Relaxed structures from a DFT study of these cases:
- tricarbonyl(trimethylenemethane)ruthenium adsorbed on a full inhibitor layer of butanethiol (bound by BuSH + OH* → C4H9S* + H2O; 5.6 per nm²) on Cu2O(100) with 5.6 bridging OH per nm² (a model of copper's native oxide)
- the reaction [C4H9S]* + Ru(tmm)(CO)3 → [C4H9S]Ru(tmm)(CO)2* + CO (Ru(tmm)(CO)3 = tricarbonyl(trimethylenemethane)ruthenium) at a full inhibitor layer of butanethiol (bound by BuSH + OH* → C4H9S* + H2O; 5.6 per nm²) on Cu2O(100) with 5.6 bridging OH per nm² (a model of copper's native oxide)
- tricarbonyl(trimethylenemethane)ruthenium adsorbed on a full inhibitor layer of butanethiol (bound by BuSH + OH* → C4H9S* + H2O; 5.6 per nm²), less one molecule per cell, on Cu2O(100) with 5.6 bridging OH per nm² (a model of copper's native oxide)
- the reaction Ru(tmm)(CO)3 → Ru(tmm)(CO)2* + CO (Ru(tmm)(CO)3 = tricarbonyl(trimethylenemethane)ruthenium) at a full inhibitor layer of butanethiol (bound by BuSH + OH* → C4H9S* + H2O; 5.6 per nm²), less one molecule per cell, on Cu2O(100) with 5.6 bridging OH per nm² (a model of copper's native oxide)
- the reaction [C4H9S]* + Ru(tmm)(CO)3 → [C4H9S]Ru(tmm)(CO)2* + CO (Ru(tmm)(CO)3 = tricarbonyl(trimethylenemethane)ruthenium) at a full inhibitor layer of butanethiol (bound by BuSH + OH* → C4H9S* + H2O; 5.6 per nm²), less one molecule per cell, on Cu2O(100) with 5.6 bridging OH per nm² (a model of copper's native oxide)
- the reaction O-H* + Ru(tmm)(CO)3 → O-Ru(CO)3(tmm·H)* (Ru(tmm)(CO)3 = tricarbonyl(trimethylenemethane)ruthenium) at a full inhibitor layer of butanethiol (bound by BuSH + OH* → C4H9S* + H2O; 5.6 per nm²), less one molecule per cell, on Cu2O(100) with 5.6 bridging OH per nm² (a model of copper's native oxide)

They can include metastable forms and reference structures, such as a clean host or a free molecule. Learned potentials proposed many of the starting structures, and made any amorphous part.

A slab (C35Cu64H78O36RuS7), relaxed in r2SCAN+rVV10 with the first 56 atoms held:
221
Lattice="11.9648 0 0 0 11.9648 0 0 0 32.5" pbc="T T F"
H 2.984 0.804 6.008
H 8.967 0.816 6.012
H 5.975 3.802 6.002
H 11.955 3.81 6.005
H 2.991 6.791 6.003
H 8.97 6.787 6
H 5.982 9.79 6.003
H 11.963 9.783 6.015
O 5.976 2.989 6.521
O 11.957 2.994 6.521
O 2.989 5.976 6.522
O 8.971 5.975 6.521
O 5.98 8.975 6.521
O 11.962 8.967 6.53
O 2.984 11.954 6.526
O 8.966 11.963 6.525
Cu 1.565 0.014 7.71
Cu 4.402 0.014 7.711
Cu 7.549 0.019 7.711
Cu 10.384 0.017 7.71
Cu 1.411 3.013 7.706
Cu 4.558 3.011 7.706
Cu 7.394 3.013 7.707
Cu 10.54 3.014 7.707
Cu 1.57 6.001 7.707
Cu 4.406 5.999 7.708
Cu 7.552 5.999 7.706
Cu 10.388 6.001 7.708
Cu 1.416 8.988 7.714
Cu 4.563 8.997 7.707
Cu 7.397 8.995 7.708
Cu 10.542 8.988 7.713
O 5.975 0.001 8.656
O 2.984 2.989 8.651
O 8.967 2.991 8.653
O 5.98 5.982 8.652
O 11.962 5.983 8.652
O 2.992 8.972 8.655
O 8.968 8.971 8.656
O 11.957 11.963 8.655
Cu 2.983 1.487 9.713
Cu 5.978 1.505 9.71
Cu 8.969 1.488 9.714
Cu 11.959 1.503 9.708
Cu 2.985 4.491 9.708
Cu 5.98 4.481 9.716
Cu 8.97 4.493 9.71
Cu 11.96 4.482 9.714
Cu 2.989 7.469 9.715
Cu 5.978 7.486 9.708
Cu 8.969 7.469 9.718
Cu 11.961 7.485 9.71
Cu 2.986 10.476 9.71
Cu 5.977 10.463 9.717
Cu 8.969 10.476 9.71
Cu 11.958 10.46 9.715
O 0.001 2.99 10.783
O 5.939 2.991 10.783
O 3.023 5.977 10.793
O 8.975 5.979 10.79
O 0.022 8.969 10.798
O 5.976 8.969 10.797
O 2.991 11.961 10.797
O 8.976 11.962 10.79
Cu 7.442 2.982 11.831
Cu 10.482 5.988 11.837
Cu 4.481 0 11.873
Cu 1.48 2.972 11.862
Cu 4.461 2.971 11.871
Cu 10.48 2.976 11.854
Cu 1.539 5.984 11.873
Cu 4.515 5.971 11.868
Cu 7.508 5.979 11.892
Cu 1.517 8.984 11.872
Cu 4.513 8.984 11.912
Cu 7.478 8.983 11.859
Cu 10.503 8.99 11.882
Cu 1.515 11.962 11.891
Cu 7.5 11.962 11.88
Cu 10.465 11.957 11.861
O 5.99 0 12.916
O 11.959 0.001 12.915
O 2.962 2.948 12.926
O 8.951 2.959 12.856
O 0.015 5.986 12.885
O 6.007 5.972 12.938
O 3.001 9.01 12.95
O 8.983 9.02 12.906
Cu 9.155 4.52 13.835
Cu 3.152 1.395 13.942
Cu 9.074 1.408 13.868
Cu 0.14 1.559 13.924
Cu 6.085 1.569 13.872
Cu 0.128 4.404 13.866
Cu 6.067 4.377 13.862
Cu 3.191 4.518 13.904
Cu 3.196 7.403 13.884
Cu 9.08 7.429 13.874
Cu 0.175 7.539 13.896
Cu 6.13 7.569 13.91
Cu 0.169 10.4 13.903
Cu 6.14 10.397 13.916
Cu 9.045 10.578 13.937
Cu 3.178 10.573 13.962
O 6.215 2.975 15.073
S 0.593 3.012 15.411
S 3.686 5.964 15.382
S 9.474 5.956 15.361
S 0.607 8.968 15.411
S 6.606 8.984 15.44
S 3.642 0.025 15.499
S 9.477 0.056 15.452
H 5.425 2.96 15.631
H 7.1 5.815 15.844
H 10.245 8.79 16.077
H 10.261 2.833 16.166
H 1.397 5.767 16.155
H 4.305 8.806 16.191
H 7.155 11.834 16.161
H 1.322 11.865 16.191
C 8.001 5.869 16.462
C 2.348 5.993 16.644
C 11.176 8.992 16.613
C 2.262 0.072 16.721
C 8.083 0.16 16.661
C 11.203 3.088 16.657
C 5.249 9.046 16.689
H 8.046 3.763 16.856
H 7.998 1.21 16.952
H 11.142 4.134 16.971
H 7.975 6.822 16.994
H 2.299 7.02 17.014
H 11.122 10.013 16.996
H 5.195 10.085 17.019
H 2.249 1.093 17.109
H 11.403 6.977 17.301
H 2.635 3.992 17.362
C 8.073 4.701 17.424
H 2.41 10.016 17.429
H 11.476 1.131 17.48
H 5.497 7.072 17.478
H 8.41 10.189 17.509
C 11.398 7.987 17.726
C 11.488 2.169 17.829
C 2.65 5.014 17.761
C 5.521 8.102 17.845
C 2.457 11.03 17.84
C 8.387 11.231 17.849
H 5.972 4.716 17.866
H 9.024 4.727 17.966
H 3.666 5.191 18.136
H 0.534 2.363 18.206
H 0.42 8.146 18.176
H 6.533 8.277 18.232
H 9.393 11.459 18.222
H 9.336 8.001 18.328
H 3.454 11.153 18.275
C 6.919 4.743 18.419
H 0.406 11.088 18.485
H 9.473 2.149 18.585
H 0.646 4.95 18.552
H 3.5 8.134 18.582
H 6.378 11.158 18.636
C 10.322 8.092 18.8
H 6.891 2.638 18.931
C 1.661 5.143 18.914
H 6.939 5.703 18.946
C 1.402 11.206 18.928
C 10.483 2.349 18.961
C 4.513 8.272 18.978
C 7.391 11.379 18.995
O 4.203 1.555 19.17
H 10.351 9.095 19.243
H 1.443 0.272 19.299
H 7.377 0.459 19.329
H 10.483 3.399 19.279
H 1.664 6.178 19.275
H 4.552 9.304 19.346
C 6.959 3.608 19.431
H 10.412 6.033 19.469
H 1.957 3.159 19.742
H 4.698 6.273 19.8
H 1.499 9.202 19.767
H 10.757 0.403 19.885
C 10.468 7.04 19.89
H 7.75 9.422 19.86
H 7.889 3.623 20.006
H 6.128 3.675 20.139
C 1.996 4.204 20.062
C 4.746 7.311 20.136
C 1.562 10.243 20.095
C 10.771 1.46 20.163
C 7.744 10.471 20.166
C 4.389 1.327 20.276
H 3.013 4.397 20.415
H 11.432 7.131 20.397
H 11.76 1.674 20.578
H 9.683 7.132 20.645
H 5.73 7.469 20.585
H 2.532 10.373 20.579
H 8.738 10.708 20.554
H 0.787 10.402 20.85
H 1.311 4.329 20.905
H 4 7.449 20.921
H 10.035 1.607 20.955
H 7.035 10.572 20.989
Ru 4.65 0.981 22.145
C 6.545 1.227 22.14
H 1.923 1.824 22.077
C 4.655 11.037 22.107
O 7.675 1.403 22.179
O 4.648 9.894 22.184
H 3.581 3.637 22.254
C 2.514 1.247 22.778
C 4.145 3.019 22.939
H 2.052 0.346 23.164
H 4.969 3.501 23.451
C 3.481 1.928 23.582
C 4.331 1.083 24.361
H 3.919 0.175 24.784
H 5.155 1.531 24.903
